Relaxed crystal structures

HoSeCl (Pmmn), relaxed in rev-vdW-DF2:
{"group": "Pmmn", "origin": 2, "cell": {"a": 3.999, "b": 5.593, "c": 7.545}, "sites": [["Ho", "2a", 0.25, 0.25, 0.1546], ["Se", "2b", 0.25, 0.75, 0.1154], ["Cl", "2b", 0.25, 0.75, 0.6158]]}

SnICl (Pmmn), relaxed in rev-vdW-DF2:
{"group": "Pmmn", "origin": 2, "cell": {"a": 4.385, "b": 5.717, "c": 8.738}, "sites": [["Sn", "2a", 0.25, 0.25, 0.1447], ["Cl", "2b", 0.25, 0.75, 0.1134], ["I", "2b", 0.25, 0.75, 0.6173]]}

ZnIBr (Pmmn), relaxed in rev-vdW-DF2:
{"group": "Pmmn", "origin": 2, "cell": {"a": 4.119, "b": 3.968, "c": 11.851}, "sites": [["Zn", "2a", 0.25, 0.25, 0.2669], ["Br", "2b", 0.25, 0.75, 0.3898], ["I", "2b", 0.25, 0.75, 0.8707]]}

CdIBr (Pmmn), relaxed in rev-vdW-DF2:
{"group": "Pmmn", "origin": 2, "cell": {"a": 4.387, "b": 4.235, "c": 11.88}, "sites": [["Cd", "2a", 0.25, 0.25, 0.2689], ["Br", "2b", 0.25, 0.75, 0.4021], ["I", "2b", 0.25, 0.75, 0.8791]]}

InOBr (Pmmn), relaxed in rev-vdW-DF2:
{"group": "Pmmn", "origin": 2, "cell": {"a": 3.662, "b": 4.084, "c": 8.722}, "sites": [["In", "2a", 0.25, 0.25, 0.1154], ["O", "2b", 0.25, 0.75, 0.0372], ["Br", "2b", 0.25, 0.75, 0.6589]]}

InOF (Pmmn), relaxed in rev-vdW-DF2:
{"group": "Pmmn", "origin": 2, "cell": {"a": 3.415, "b": 4.089, "c": 5.704}, "sites": [["In", "2a", 0.25, 0.25, 0.1815], ["O", "2b", 0.25, 0.75, 0.0752], ["F", "2b", 0.25, 0.75, 0.5856]]}

HfNBr (Pmmn), relaxed in rev-vdW-DF2:
{"group": "Pmmn", "origin": 2, "cell": {"a": 3.565, "b": 4.119, "c": 8.674}, "sites": [["Hf", "2a", 0.25, 0.25, 0.0993], ["N", "2b", 0.25, 0.75, 0.0361], ["Br", "2b", 0.25, 0.75, 0.6611]]}

ScOI (Pmmn), relaxed in rev-vdW-DF2:
{"group": "Pmmn", "origin": 2, "cell": {"a": 3.702, "b": 3.976, "c": 9.382}, "sites": [["Sc", "2a", 0.25, 0.25, 0.0936], ["O", "2b", 0.25, 0.75, 0.0258], ["I", "2b", 0.25, 0.75, 0.6713]]}

InOCl (Pmmn), relaxed in rev-vdW-DF2:
{"group": "Pmmn", "origin": 2, "cell": {"a": 3.56, "b": 4.109, "c": 8.134}, "sites": [["In", "2a", 0.25, 0.25, 0.124], ["O", "2b", 0.25, 0.75, 0.0453], ["Cl", "2b", 0.25, 0.75, 0.653]]}

AlSBr (Pmmn), relaxed in rev-vdW-DF2:
{"group": "Pmmn", "origin": 2, "cell": {"a": 3.644, "b": 3.747, "c": 11.297}, "sites": [["Al", "2a", 0.25, 0.25, 0.2253], ["Br", "2b", 0.25, 0.75, 0.372], ["S", "2b", 0.25, 0.75, 0.8814]]}
